Relaxed point defects in ZnCdS2 (Pna21)

Each is one defect in a periodic cell, named by the atoms that it adds and removes. Nearby atoms may have rearranged, and its site needn't be the most stable one. Unless it was free, the lattice is the bulk crystal's, which may come from another functional.

One S vacancy (Cd16S31Zn16, charge +2), relaxed in r2SCAN+rVV10:
63
Lattice="-6.8315 -7.9525 6.4782 6.8315 -7.9525 6.4782 -6.8315 7.9525 6.4782" pbc="T T T"
S 0.642 -2.866 2.519
Zn -0.563 -1.013 3.199
S -3.847 -3.102 5.536
S -0.428 -0.904 5.529
S 2.734 -6.859 5.741
S -4.09 -6.858 5.797
S -0.649 -5.081 5.775
S -4.055 1.1 5.761
Zn -6.355 -6.939 6.443
Zn -2.851 -4.968 6.443
Zn 0.538 -6.947 6.475
Zn 3.917 -5.02 6.458
Cd -6.17 -2.999 6.46
Cd 0.581 -3.009 6.528
Cd -2.825 -1.004 6.457
Zn -6.244 1.005 6.517
Zn -2.918 2.996 6.463
Cd -6.197 4.99 6.468
S -6.443 -7.051 8.787
S 0.465 -7.065 8.788
S 3.854 -4.855 8.774
S -2.922 -4.818 8.784
S -6.384 0.891 8.807
S -2.966 3.086 8.777
S 0.666 -10.833 9.036
S -2.727 -9.1 9.012
S 4.064 -9.052 8.988
S -6.169 -2.856 8.995
S 0.66 -2.844 9.029
S -2.75 -1.101 8.991
Cd -4.006 -7.004 9.076
Zn -3.981 -10.948 9.672
Zn 2.88 -10.902 9.71
Zn -0.502 -8.943 9.691
Cd 2.815 -6.964 9.708
Cd -0.564 -4.955 9.676
Cd -7.46 -4.916 9.672
Zn -3.96 -2.95 9.682
Zn -7.338 -0.992 9.741
Zn -0.559 -1.006 9.743
Cd -4.021 0.979 9.693
Cd -7.408 2.995 9.74
S -3.933 -11.085 11.998
S -0.409 -8.807 12.017
S -10.707 -3.081 12.021
S -3.91 -3.114 12.013
S -7.259 -0.891 12.046
S -0.487 -0.89 12.047
S -0.6 -5.092 12.213
S -7.516 -5.025 12.212
S -0.685 -12.998 12.266
Cd -9.603 -1.013 12.918
Cd -2.849 -0.962 12.936
Cd -6.235 -2.978 13.014
Cd -2.522 -9.414 13.098
Zn -6.863 -6.96 13.115
Zn -2.56 -4.519 13.112
S -6.384 -7.05 15.306
S -2.957 -4.866 15.292
S -2.749 -9.054 15.523
Zn -3.967 -10.947 16.194
Cd -4.017 -6.978 16.202
Cd -7.473 -4.927 16.225

One S vacancy (Cd16S31Zn16, charge -2), relaxed in r2SCAN+rVV10:
63
Lattice="-6.8315 -7.9525 6.4782 6.8315 -7.9525 6.4782 -6.8315 7.9525 6.4782" pbc="T T T"
S 0.679 -2.949 2.525
S -2.477 -1.009 2.608
Zn -0.054 -0.832 3.371
S -3.893 -3.088 5.572
S -0.501 -0.911 5.698
S -4.094 1.098 5.736
S -4.181 -6.834 5.833
S 2.757 -6.837 5.77
S -0.716 -5.083 5.827
Zn -2.791 2.951 6.35
Zn 3.931 -4.909 6.449
Zn 0.534 -6.947 6.483
Cd -6.263 -2.968 6.512
Cd -2.858 -0.983 6.531
Zn -6.308 1.027 6.465
Cd -6.226 5.025 6.464
Zn -2.956 -5 6.575
Cd 0.574 -3.004 6.562
Zn -6.432 -6.626 6.712
S -2.954 3.05 8.692
S 0.487 -7.035 8.812
S 3.964 -4.843 8.77
S -6.376 0.848 8.799
S 0.799 -10.718 8.889
S -3.146 -5.075 8.89
S -2.746 -9.047 9.016
Cd -7.094 -5.554 8.991
S -6.207 -2.935 9.046
S 0.628 -2.909 9.106
S -2.743 -1.157 9.072
Zn -3.915 -10.952 9.645
Zn 3.025 -10.804 9.716
Zn -0.527 -8.954 9.668
Cd -4.732 -7.329 9.71
Cd 2.891 -6.953 9.658
Cd -0.766 -5.001 9.713
Zn -3.974 -3.061 9.701
Zn -7.39 -1.063 9.705
Cd -3.997 0.963 9.706
Zn -0.516 -0.965 9.799
Cd -7.425 2.962 9.753
S -0.76 -12.85 12.008
S -3.946 -11.01 12.002
S -0.471 -8.811 12.012
S -7.465 -5.148 11.979
S -10.69 -3.082 12.028
S -7.312 -0.876 12.036
S -3.835 -3.042 12.056
S -0.4 -0.738 12.131
S -4.075 -6.806 12.268
S -0.665 -5.037 12.269
Cd -6.267 -3.081 12.806
Cd -2.849 -8.901 12.916
Zn -6.299 -6.921 12.953
Zn -2.897 -4.965 12.983
Cd -2.757 -0.95 13.031
Cd -9.674 -0.945 12.975
S -6.387 -7.032 15.287
S -2.95 -4.835 15.321
S -2.79 -9.031 15.475
Cd -7.397 -4.813 16.005
Zn -3.918 -10.96 16.181
Cd -4.05 -6.94 16.256

One S vacancy (Cd16S31Zn16, charge -1, atomic moments summing to 0.5 μB), relaxed in r2SCAN+rVV10:
63
Lattice="-6.8315 -7.9525 6.4782 6.8315 -7.9525 6.4782 -6.8315 7.9525 6.4782" pbc="T T T"
S 0.678 -2.866 2.529
S -2.543 -1.019 2.582
Zn -0.22 -0.832 3.321
S -3.88 -3.079 5.558
S -0.454 -0.89 5.647
S -4.142 -6.834 5.83
S 2.754 -6.843 5.762
S -0.698 -5.067 5.792
S -4.087 1.097 5.76
Zn -2.796 2.951 6.385
Zn 0.526 -6.942 6.46
Zn -2.922 -4.976 6.547
Zn 3.926 -4.947 6.477
Cd 0.594 -3.002 6.545
Cd -6.237 -2.934 6.502
Cd -2.82 -0.979 6.505
Zn -6.306 1.024 6.477
Cd -6.219 5.001 6.46
Zn -6.356 -6.724 6.663
S -2.938 3.077 8.731
S 0.474 -7.033 8.791
S 4.013 -4.893 8.798
S -6.376 0.857 8.811
S 0.722 -10.737 8.931
S -3.122 -5.038 8.864
S -2.822 -8.982 9.037
S -6.212 -2.972 9.035
S -2.728 -1.154 9.05
S 0.659 -2.916 9.091
Cd -7.104 -5.543 9.169
Cd -4.712 -7.173 9.61
Zn -3.917 -10.933 9.67
Zn 2.963 -10.831 9.701
Zn -0.568 -8.919 9.677
Cd 2.847 -6.958 9.689
Cd -0.741 -4.993 9.712
Zn -3.977 -3.039 9.698
Zn -7.386 -1.071 9.704
Cd -3.991 0.965 9.695
Cd -7.434 3 9.718
Zn -0.499 -0.978 9.788
S -3.911 -11.035 12.018
S -0.482 -8.805 12.015
S -7.471 -5.14 12.005
S -10.686 -3.093 12.035
S -3.859 -3.052 12.047
S -7.31 -0.884 12.034
S -0.711 -12.916 12.146
S -0.406 -0.764 12.135
S -4.091 -6.82 12.191
S -0.664 -5.046 12.264
Cd -6.273 -3.074 12.847
Cd -2.859 -8.897 12.914
Zn -2.904 -4.976 12.94
Zn -6.286 -6.902 12.958
Cd -9.66 -0.969 12.982
Cd -2.784 -0.964 12.999
S -6.374 -7.041 15.286
S -2.968 -4.838 15.284
S -2.781 -9.046 15.469
Cd -7.396 -4.868 16.109
Zn -3.886 -10.978 16.187
Cd -4.029 -6.952 16.242

One Cd vacancy (Cd15S32Zn16, charge -1, atomic moments summing to 0.7 μB), relaxed in r2SCAN+rVV10:
63
Lattice="-6.8315 -7.9525 6.4782 6.8315 -7.9525 6.4782 -6.8315 7.9525 6.4782" pbc="T T T"
S 0.676 -2.891 2.531
Zn -0.433 -0.944 3.215
S -3.876 -3.084 5.547
S -0.45 -0.878 5.556
S -4.074 -6.84 5.725
S 2.755 -6.842 5.773
S -0.686 -5.074 5.781
S -4.08 1.112 5.768
Zn -6.319 1.008 6.443
Zn -6.267 -6.96 6.529
Zn 0.524 -6.949 6.47
Zn -2.913 -4.974 6.55
Zn 3.962 -4.96 6.481
Cd -6.238 -2.992 6.483
Cd 0.613 -2.991 6.464
Cd -2.802 -0.979 6.465
Zn -2.875 2.991 6.472
Cd -6.226 4.945 6.469
S -6.208 -7.069 8.809
S 0.456 -7.076 8.793
S -3.088 -4.988 8.824
S 3.918 -4.869 8.813
S -6.385 0.887 8.782
S -2.959 3.09 8.803
S 0.669 -10.806 8.987
S 4.132 -9.033 9.015
S -6.177 -2.861 9.017
S 0.638 -2.935 9.016
S -2.755 -1.123 9.008
S -2.816 -8.943 9.081
Zn -3.9 -10.855 9.687
Zn 2.895 -10.91 9.699
Zn -0.613 -8.963 9.689
Cd 2.808 -6.966 9.705
Cd -7.338 -5.032 9.696
Cd -0.751 -5.014 9.687
Zn -3.928 -3.053 9.679
Zn -7.403 -1.002 9.698
Zn -0.521 -1.023 9.697
Cd -4.024 0.972 9.705
Cd -7.45 2.997 9.716
S -3.863 -11.041 12.031
S -0.463 -8.849 12.03
S -4.101 -6.816 12.042
S -10.691 -3.064 12.033
S -3.863 -3.08 12.028
S -7.328 -0.876 12.028
S -0.444 -0.881 12.029
S -0.653 -13.048 12.243
S -7.494 -5.088 12.244
S -0.682 -5.071 12.239
Cd -2.886 -8.818 12.843
Zn -6.197 -6.941 12.914
Zn -2.947 -5.059 12.906
Cd -6.231 -2.99 12.914
Cd -2.802 -0.986 12.949
Cd -9.669 -0.946 13.075
S -6.38 -7.078 15.254
S -2.965 -4.851 15.251
S -2.772 -9.065 15.419
Zn -3.947 -10.927 16.181
Cd -4.014 -6.977 16.163
Cd -7.418 -4.956 16.176

One interstitial S atom (Cd16S33Zn16, charge -2), loosely relaxed in r2SCAN+rVV10:
65
Lattice="-6.8315 -7.9525 6.4782 6.8315 -7.9525 6.4782 -6.8315 7.9525 6.4782" pbc="T T T"
S 0.677 -2.828 2.515
Zn -0.551 -1.02 3.265
S -3.753 -3.176 5.283
S -0.546 -0.929 5.589
S 2.788 -6.845 5.736
S -4.096 1.123 5.718
S -4.029 -6.846 5.763
S -0.622 -5.009 5.816
Cd -6.192 -3.065 6.159
Zn -2.858 -4.953 6.428
Zn 3.966 -4.98 6.43
Zn -6.233 -6.932 6.485
Zn 0.57 -6.891 6.451
Cd 0.614 -2.941 6.53
Cd -6.188 4.848 6.461
Cd -2.982 -1.05 6.58
Zn -6.232 0.761 6.571
Zn -2.961 2.937 6.558
S -5.279 -1.561 7.833
S 3.801 -4.917 8.747
S -2.992 -4.76 8.742
S -6.361 -7.119 8.797
S 0.392 -6.996 8.753
S -6.466 1.101 8.882
S -2.992 3.098 8.87
S -2.825 -9.02 8.954
S 4.082 -9.012 8.958
S -9.438 -1.137 8.956
S 0.748 -2.868 9.055
S -2.48 -1.02 9.133
Zn 2.861 -10.929 9.495
Zn -0.578 -8.946 9.529
Zn -4.137 -2.844 9.526
Zn -7.127 -1.126 9.563
Zn -3.958 -10.897 9.73
Cd 2.712 -7.005 9.692
Cd -4.008 -6.872 9.689
Cd -0.658 -4.889 9.731
Cd -4.051 0.901 9.655
Zn -0.339 -0.955 9.82
Cd -7.495 3.152 9.787
Cd -7.711 -5.358 9.952
S -6.428 -3.303 10.023
S -0.548 -8.832 11.819
S -3.876 -11.027 12.047
S -10.646 -3.099 12.021
S -3.689 -3.055 11.985
S -7.272 -0.741 12.008
S -0.32 -0.91 12.125
S -0.654 -13.077 12.165
S -4.1 -6.833 12.22
S -0.581 -5.19 12.234
S -7.593 -5.284 12.509
Cd -6.203 -3.044 12.618
Cd -2.793 -8.899 12.911
Zn -2.8 -4.967 12.866
Cd -9.575 -0.984 12.905
Cd -2.732 -0.959 12.898
Zn -6.29 -7.081 13.03
S -2.93 -4.867 15.17
S -6.175 -7.063 15.348
S -6.189 -2.848 15.264
Cd -7.389 -4.951 16.048
Zn -3.847 -10.92 16.172
Cd -3.805 -6.993 16.195

One interstitial S atom (Cd16S33Zn16, charge -1, atomic moments summing to 0.7 μB), loosely relaxed in r2SCAN+rVV10:
65
Lattice="-6.8315 -7.9525 6.4782 6.8315 -7.9525 6.4782 -6.8315 7.9525 6.4782" pbc="T T T"
S 0.685 -2.841 2.52
Zn -0.532 -1.018 3.255
S -3.762 -3.144 5.325
S -0.541 -0.902 5.575
S 2.766 -6.854 5.72
S -4.031 -6.839 5.751
S -0.621 -5.009 5.8
S -4.098 1.064 5.786
Cd -6.219 -3.086 6.077
Zn -2.854 -4.954 6.429
Zn 3.936 -4.991 6.426
Zn -6.236 -6.94 6.451
Zn 0.563 -6.883 6.466
Cd 0.62 -2.928 6.496
Zn -6.307 0.926 6.512
Zn -2.925 2.922 6.523
Cd -6.181 4.901 6.471
Cd -2.947 -1.082 6.596
S -5.387 -1.837 8.008
S 3.777 -4.923 8.745
S -2.97 -4.808 8.749
S 0.658 -10.798 8.841
S -6.331 -7.131 8.765
S 0.433 -7.006 8.768
S -6.439 1.046 8.842
S -2.978 3.092 8.832
S -2.792 -9.039 8.966
S 4.101 -9.01 8.96
S 0.736 -2.857 9.025
S -2.512 -1.037 9.114
Zn 2.891 -10.911 9.521
Zn -0.556 -8.928 9.567
Zn -3.98 -2.905 9.642
Zn -3.945 -10.91 9.721
Cd 2.742 -7.019 9.743
Cd -3.991 -6.914 9.697
Cd -0.622 -4.897 9.695
Zn -7.249 -1.041 9.659
Cd -4.036 0.922 9.651
Cd -7.68 -5.333 9.821
Zn -0.347 -0.943 9.772
Cd -7.46 3.109 9.764
S -6.418 -3.24 9.991
S -0.497 -8.805 11.866
S -3.865 -11.027 12.036
S -10.654 -3.119 12.019
S -3.717 -3.052 12.029
S -7.296 -0.75 12.045
S -0.341 -0.903 12.078
S -0.685 -13.098 12.161
S -4.08 -6.844 12.221
S -0.609 -5.115 12.214
S -7.552 -5.213 12.39
Cd -6.205 -2.998 12.706
Cd -2.772 -8.914 12.91
Zn -2.823 -4.981 12.893
Cd -9.621 -0.99 12.92
Cd -2.728 -0.935 12.908
Zn -6.284 -7.036 12.981
S -2.924 -4.862 15.196
S -6.213 -7.04 15.299
S -2.656 -9.087 15.44
Cd -7.4 -4.948 16.063
Zn -3.876 -10.929 16.177
Cd -3.86 -6.982 16.182

One interstitial Cd atom (Cd17S32Zn16, charge +2), relaxed in r2SCAN+rVV10:
65
Lattice="-6.8315 -7.9525 6.4782 6.8315 -7.9525 6.4782 -6.8315 7.9525 6.4782" pbc="T T T"
S 0.689 -2.876 2.57
Zn -0.532 -1.019 3.245
S -3.815 -3.076 5.612
S -0.492 -0.948 5.61
S -4.147 -6.97 5.718
S -4.187 1.28 5.685
S 2.754 -6.841 5.755
S -0.681 -5.013 5.807
Cd 0.945 -2.981 6.301
Cd -2.964 -0.711 6.318
Zn -3.014 -5.172 6.387
Zn -2.86 3.041 6.435
Zn -6.34 -6.987 6.497
Zn 0.535 -6.933 6.462
Zn 4.02 -5.021 6.462
Cd -6.226 -2.997 6.481
Zn -6.351 1.019 6.511
Cd -6.229 4.964 6.513
Cd -1.651 -3.014 7.542
S -2.923 3.068 8.748
S -6.388 -7.075 8.816
S 0.446 -7.085 8.767
S -2.972 -4.894 8.803
S 3.868 -4.86 8.763
S -6.396 0.885 8.819
S 0.68 -10.834 9.033
S -2.721 -9.056 8.969
S 4.085 -9.057 9.04
S -6.196 -2.875 9.003
S 0.598 -2.901 8.954
S -2.774 -1.123 8.966
Zn -3.895 -10.939 9.624
Cd 2.803 -6.963 9.636
Zn 2.888 -10.92 9.723
Zn -0.52 -8.974 9.708
Cd -4.064 -7.087 9.749
Cd -7.451 -4.961 9.713
Zn -7.379 -1.01 9.725
Cd -4.067 1.058 9.714
Cd -7.448 3.01 9.701
Cd -0.565 -5.083 9.847
Zn -4.047 -2.998 9.784
Zn -0.525 -0.943 9.777
S -3.629 -11.038 11.941
S -0.398 -8.831 12.022
S -10.744 -3.07 11.992
S -7.269 -0.869 12.031
S -3.899 -3.087 12.064
S -0.499 -0.912 12.063
S -0.61 -13.05 12.245
S -7.489 -5.089 12.236
S -4.092 -6.855 12.256
S -0.708 -5.058 12.324
Zn -6.313 -6.96 12.95
Cd -9.609 -1.023 12.925
Cd -2.731 -8.878 12.952
Zn -2.932 -4.971 12.987
Cd -6.254 -2.993 12.98
Cd -2.848 -0.985 12.982
S -6.395 -7.075 15.261
S -2.973 -4.862 15.309
S -2.758 -9.064 15.468
Cd -4.036 -6.99 16.137
Zn -3.91 -10.936 16.165
Cd -7.421 -4.96 16.196

One interstitial Zn atom (Cd16S32Zn17, charge +2), relaxed in r2SCAN+rVV10:
65
Lattice="-6.8315 -7.9525 6.4782 6.8315 -7.9525 6.4782 -6.8315 7.9525 6.4782" pbc="T T T"
S 0.687 -2.88 2.537
Zn -0.516 -1.011 3.207
S -0.467 -0.886 5.541
S -3.864 -3.074 5.557
S -4.1 -6.877 5.749
S 2.756 -6.857 5.738
S -4.124 1.173 5.73
S -0.668 -5.046 5.773
Cd 0.711 -2.976 6.315
Cd -2.868 -0.878 6.328
Zn 0.529 -6.94 6.416
Zn -2.919 -5.024 6.36
Zn 3.961 -4.992 6.435
Cd -6.244 -2.99 6.423
Zn -2.863 2.993 6.436
Zn -6.304 -6.93 6.467
Zn -6.311 0.99 6.487
Cd -6.224 4.976 6.492
Zn -1.629 -3.042 8.324
S 0.493 -7.144 8.731
S -6.364 -7.056 8.783
S 3.844 -4.889 8.752
S -2.939 -4.846 8.773
S -6.399 0.873 8.794
S -2.93 3.089 8.751
S 0.681 -10.843 9.002
S -2.717 -9.065 8.962
S 4.103 -9.063 8.999
S -6.237 -2.877 8.96
S 0.559 -2.917 8.959
S -2.756 -1.135 8.954
Zn -3.918 -10.928 9.665
Zn 2.89 -10.916 9.699
Zn -0.515 -8.998 9.704
Cd 2.828 -7.002 9.688
Cd -7.464 -4.975 9.695
Zn -7.404 -1.005 9.698
Cd -4.102 1.115 9.717
Cd -7.446 3.005 9.691
Cd -4.068 -7.121 9.753
Zn -4.129 -2.988 9.788
Zn -0.473 -0.877 9.79
Cd -0.502 -5.225 9.879
S -3.796 -11.038 11.985
S -0.451 -8.823 12.012
S -10.729 -3.085 12.006
S -3.888 -3.081 12.048
S -7.288 -0.879 12.003
S -0.464 -0.88 12.059
S -0.662 -13.035 12.229
S -4.084 -6.834 12.238
S -7.492 -5.071 12.217
S -0.677 -5.067 12.324
Cd -2.795 -8.915 12.925
Zn -6.311 -6.939 12.915
Cd -9.632 -0.986 12.913
Zn -2.912 -4.968 12.964
Cd -6.255 -2.983 12.957
Cd -2.824 -0.977 12.957
S -6.364 -7.047 15.235
S -2.963 -4.855 15.275
S -2.788 -9.045 15.45
Zn -3.784 -10.953 16.207
Cd -4.023 -6.953 16.176
Cd -7.424 -4.953 16.186

S in place of one Cd atom (Cd15S33Zn16, charge +2), relaxed in r2SCAN+rVV10:
64
Lattice="-6.8315 -7.9525 6.4782 6.8315 -7.9525 6.4782 -6.8315 7.9525 6.4782" pbc="T T T"
S 0.667 -2.913 2.499
Zn -0.538 -1.163 3.326
S -3.869 -3.088 5.516
S -0.475 -0.937 5.596
S -4.01 -6.859 5.773
S 2.736 -6.851 5.764
S -0.683 -5.075 5.768
S -4.092 1.1 5.766
Zn -6.209 -6.92 6.326
Zn 0.514 -6.951 6.445
Cd -6.217 -2.964 6.428
Cd -6.207 4.957 6.436
Zn -2.888 -4.951 6.473
Zn 3.949 -5.016 6.479
Cd 0.606 -3.04 6.525
Cd -2.859 -0.985 6.487
Zn -6.295 1.007 6.491
Zn -2.907 2.961 6.484
S 0.44 -7.081 8.765
S 3.903 -4.899 8.799
S -3.008 -4.78 8.801
S -6.386 0.898 8.797
S -2.919 3.043 8.8
S 0.667 -10.809 9.033
S -2.775 -9.182 9.014
S 4.143 -9.02 8.992
S -6.101 -7.034 9.016
S 0.655 -2.893 9.041
S -6.168 -2.819 8.964
S -2.715 -1.086 9.013
Zn -3.965 -11.028 9.715
Zn 2.909 -10.908 9.671
Zn -0.561 -8.946 9.694
Cd 2.781 -6.984 9.719
Cd -0.618 -4.991 9.679
Zn -3.975 -2.892 9.71
Zn -7.398 -0.975 9.693
Zn -0.494 -0.982 9.706
Cd -4.034 0.969 9.712
Cd -7.471 2.978 9.713
S -4.163 -6.946 9.785
Cd -7.46 -4.798 9.766
S -4.199 -6.84 11.866
S -3.899 -11.092 12.033
S -0.464 -8.806 12.011
S -10.69 -3.105 12.019
S -3.914 -3.046 12.024
S -7.309 -0.886 12.011
S -0.434 -0.86 12.058
S -0.644 -5.085 12.207
S -0.644 -13.037 12.29
S -7.511 -5.038 12.255
Cd -2.76 -9.062 12.911
Zn -6.464 -6.949 12.919
Zn -2.77 -4.781 12.922
Cd -2.809 -0.947 12.933
Cd -6.251 -2.951 12.996
Cd -9.634 -1.024 12.974
S -6.319 -7.061 15.218
S -2.989 -4.88 15.2
S -2.782 -9.06 15.422
Zn -3.947 -10.953 16.179
Cd -3.991 -6.982 16.195
Cd -7.399 -4.97 16.2

Cd in place of one S atom (Cd17S31Zn16, charge +4), relaxed in r2SCAN+rVV10:
64
Lattice="-6.8315 -7.9525 6.4782 6.8315 -7.9525 6.4782 -6.8315 7.9525 6.4782" pbc="T T T"
S 0.69 -2.827 2.491
Zn -0.734 -1.441 3.497
S -3.811 -3.047 5.552
S -0.487 -0.869 5.639
S -3.919 -6.861 5.684
S 2.797 -6.864 5.816
S -0.607 -5.071 5.779
S -4.095 1.097 5.861
Zn -2.818 -4.947 6.417
Zn 3.765 -4.809 6.373
Cd -6.163 -2.937 6.442
Cd -6.208 4.909 6.446
Zn 0.529 -6.948 6.506
Zn -6.321 1.01 6.502
Cd 0.562 -2.986 6.559
Cd -2.836 -0.949 6.586
Zn -2.925 2.953 6.564
Cd 5.185 -6.96 7.503
S -2.981 -4.883 8.73
S 0.427 -7.066 8.806
S 3.884 -4.941 8.776
S -6.356 0.905 8.809
S 4.167 -8.879 8.891
S -2.98 3.097 8.87
S -2.735 -9.088 8.961
S -6.127 -2.831 8.954
S -9.51 -1.173 9.043
S 0.673 -10.813 9.064
S 0.675 -2.873 9.068
S -2.749 -1.129 9.103
Zn -3.95 -10.901 9.722
Zn -0.538 -8.951 9.733
Cd -0.618 -4.941 9.702
Zn -3.943 -3.029 9.691
Zn -7.298 -0.959 9.73
Zn -0.531 -1.01 9.696
Cd -4.023 0.97 9.716
Cd -7.344 2.996 9.744
Zn 2.817 -11.075 9.764
Cd -3.527 -6.964 9.914
Cd 2.664 -6.968 9.878
Cd -7.66 -4.412 10.005
S -3.952 -10.915 12.024
S -0.444 -8.83 12.034
S -4.019 -3.319 11.982
S -7.22 -0.891 12.041
S -10.682 -3.125 12.052
S -0.516 -0.876 12.113
S -0.664 -5.086 12.227
S -0.664 -13.05 12.34
S -4.063 -6.896 12.321
S -7.532 -5.116 12.347
Cd -3.047 -1.248 12.697
Cd -9.577 -1.035 12.914
Cd -2.738 -8.949 13.024
Zn -6.265 -6.948 13.002
Zn -2.834 -5.029 12.979
Cd -6.295 -3.001 13.038
S -2.856 -4.804 15.269
S -6.311 -7.061 15.354
Cd -3.854 -6.973 16.069
Cd -7.454 -4.943 16.124
Zn -3.978 -10.878 16.243
Zn -6.112 -6.917 18.574

Cd in place of one S atom (Cd17S31Zn16, charge -2), relaxed in r2SCAN+rVV10:
64
Lattice="-6.8315 -7.9525 6.4782 6.8315 -7.9525 6.4782 -6.8315 7.9525 6.4782" pbc="T T T"
S 0.709 -2.849 2.614
Zn -0.527 -0.952 3.241
S -0.549 -0.869 5.576
S -3.915 -3.108 5.66
S 2.769 -6.826 5.794
S -4.069 1.089 5.822
S -0.606 -5.054 5.9
Zn -6.189 -6.98 6.399
Zn -2.92 -5.084 6.427
Zn 0.556 -6.969 6.501
Zn 3.941 -4.892 6.485
Cd 0.693 -2.903 6.465
Zn -6.276 0.948 6.46
Zn -3.174 3.11 6.547
Cd -6.273 -3.058 6.588
Cd -2.857 -1.029 6.563
Cd -6.273 5.035 6.576
S -2.596 -9.267 8.745
S -6.286 -7.131 8.71
S 0.482 -7.088 8.822
S -2.987 -5.001 8.757
S 3.906 -4.872 8.809
S -6.371 0.835 8.791
S -3.016 3.037 8.862
S 0.749 -10.905 8.976
S 4.066 -8.997 9.038
S 0.652 -2.901 9.008
S -6.157 -2.94 9.109
S -2.792 -1.21 9.09
S -9.587 3.241 9.111
Zn -0.469 -9.038 9.644
Cd -7.364 -5.107 9.744
Cd -0.659 -4.977 9.68
Zn -7.428 -1.044 9.714
Cd -4.029 0.899 9.744
Zn -3.885 -10.915 9.774
Zn 2.906 -10.845 9.838
Cd -3.837 -7.308 9.812
Cd 2.818 -6.918 9.764
Zn -3.929 -3.143 9.755
Zn -0.56 -1.072 9.774
Cd -7.237 2.955 9.874
S -10.922 1.139 11.948
S -0.295 -8.918 11.961
S -10.849 -2.975 11.997
S -7.194 -0.925 12.033
S -3.764 -10.872 12.083
Cd -4.532 -6.237 12.132
S -3.769 -3.286 12.106
S -0.544 -0.892 12.075
S -0.527 -5.063 12.247
S -7.888 -4.899 12.233
S -0.674 -13.061 12.275
Cd -2.728 -8.308 12.473
Cd -9.648 -0.856 12.718
Cd -6.198 -3.139 12.911
Zn -6.769 -6.766 13.022
Cd -2.892 -1.028 12.979
Zn -2.537 -5.041 13.343
Cd -3.975 -6.937 14.913
S -2.711 -9.142 15.338
S -6.535 -7.109 15.329
Zn -3.928 -10.897 16.149
Cd -7.444 -4.951 16.233

Cd in place of one S atom (Cd17S31Zn16, charge -4), loosely relaxed in r2SCAN+rVV10:
64
Lattice="-6.8315 -7.9525 6.4782 6.8315 -7.9525 6.4782 -6.8315 7.9525 6.4782" pbc="T T T"
S 0.69 -2.83 2.624
Zn -0.548 -0.933 3.213
S -0.68 -1.04 5.525
S -3.981 -3.099 5.565
S 2.687 -6.689 5.744
S -4.182 1.102 5.839
S -0.617 -5.059 5.86
Zn -6.149 -6.928 6.374
Zn -2.914 -5.013 6.366
Zn 0.484 -7.011 6.481
Zn 3.939 -4.903 6.505
Cd 0.678 -2.925 6.481
Cd -2.959 -1.008 6.496
Zn -6.408 0.948 6.478
Zn -3.113 3.073 6.518
Cd -6.3 -2.988 6.551
Cd -6.227 5.09 6.595
S -6.356 -7.08 8.678
S -2.955 -4.852 8.676
S -2.682 -9.109 8.794
S 0.452 -7.073 8.822
S 3.851 -4.871 8.821
S -6.417 0.825 8.816
S -3.034 3.115 8.842
S 0.712 -10.904 8.882
S 4.037 -8.976 9.04
S 0.649 -2.866 9.023
S -2.803 -1.102 8.996
S -6.142 -2.932 9.061
S -9.45 -1.242 9.151
Zn -0.518 -9.046 9.605
Zn 2.876 -10.909 9.736
Zn -3.901 -10.83 9.733
Cd -7.403 -5.044 9.745
Cd -0.677 -4.964 9.706
Zn -3.914 -3.024 9.731
Cd -4.051 0.972 9.705
Cd -3.927 -7.07 9.812
Cd 2.776 -6.926 9.796
Zn -0.601 -1.032 9.786
Cd -7.342 2.976 9.829
Zn -7.307 -1.074 9.923
S -10.875 1.149 11.949
S -3.805 -10.97 12.048
S -0.454 -8.899 11.955
S -3.678 -2.786 11.99
S -10.782 -2.959 12.072
S -0.484 -0.837 12.082
S -7.866 -5.118 12.196
S -0.421 -4.979 12.228
S -7.072 -1.061 12.186
S -0.683 -13.027 12.282
Cd -4.265 -6.58 12.308
Cd -9.508 -0.833 12.708
Zn -6.609 -7.033 12.924
Zn -2.653 -4.793 12.88
Cd -2.859 -8.701 12.971
Cd -2.838 -0.723 13.01
Cd -5.527 -4.277 13.123
Cd -4.002 -6.992 15.052
S -2.754 -4.682 15.342
S -6.612 -7.08 15.36
Zn -3.956 -10.923 16.239
Cd -7.468 -4.91 16.23

Cd in place of one S atom (Cd17S31Zn16, charge +3, atomic moments summing to 0.5 μB), relaxed in r2SCAN+rVV10:
64
Lattice="-6.8315 -7.9525 6.4782 6.8315 -7.9525 6.4782 -6.8315 7.9525 6.4782" pbc="T T T"
Cd -1.063 1.011 1.632
S 0.671 -2.853 2.493
Zn -0.727 -1.408 3.468
S -3.845 -3.062 5.542
S -0.473 -0.888 5.626
S -3.958 -6.861 5.72
S 2.735 -6.863 5.775
S -0.643 -5.068 5.76
S -4.09 1.096 5.822
Zn 3.858 -4.96 6.399
Zn -2.844 -4.94 6.433
Cd -6.202 -2.955 6.425
Cd -6.219 4.912 6.435
Zn 0.506 -6.954 6.459
Cd 0.606 -3.015 6.518
Cd -2.842 -0.969 6.544
Zn -6.32 1.003 6.474
Zn -2.917 2.959 6.519
S 0.385 -7.058 8.773
S 3.891 -4.958 8.776
S -3.007 -4.849 8.751
S -6.371 0.893 8.783
S -2.99 3.094 8.828
S 4.082 -8.958 8.948
S 0.668 -10.81 9.033
S -2.764 -9.096 8.976
S 0.678 -2.881 9.036
S -6.137 -2.822 8.952
S -2.746 -1.106 9.057
Zn 2.85 -10.963 9.727
Zn -3.965 -10.929 9.745
Zn -0.544 -8.958 9.712
Cd -0.635 -4.931 9.698
Zn -3.949 -2.969 9.721
Zn -7.343 -0.964 9.714
Zn -0.531 -1.014 9.687
Cd -4.037 0.974 9.71
Cd -7.4 2.973 9.717
Cd 2.637 -6.963 9.821
Cd -3.601 -6.956 9.866
Cd -7.557 -4.547 9.95
S -3.892 -11.011 12.046
S -0.469 -8.829 12.018
S -3.922 -3.184 12.018
S -10.697 -3.124 12.024
S -7.267 -0.903 12.024
S -0.493 -0.891 12.077
S -0.677 -5.091 12.224
Zn 0.669 -14.866 12.301
S -0.678 -13.032 12.271
S -4.076 -6.866 12.291
S -7.508 -5.094 12.339
Cd -2.946 -1.07 12.814
Cd -9.606 -1.043 12.922
Cd -2.783 -8.953 12.988
Zn -6.28 -6.952 12.986
Zn -2.856 -4.993 12.986
Cd -6.234 -2.98 12.997
S -6.345 -7.064 15.317
S -2.921 -4.818 15.285
S -2.72 -9.106 15.498
Cd -3.93 -6.977 16.106
Cd -7.459 -4.937 16.117
Zn -3.96 -10.907 16.207
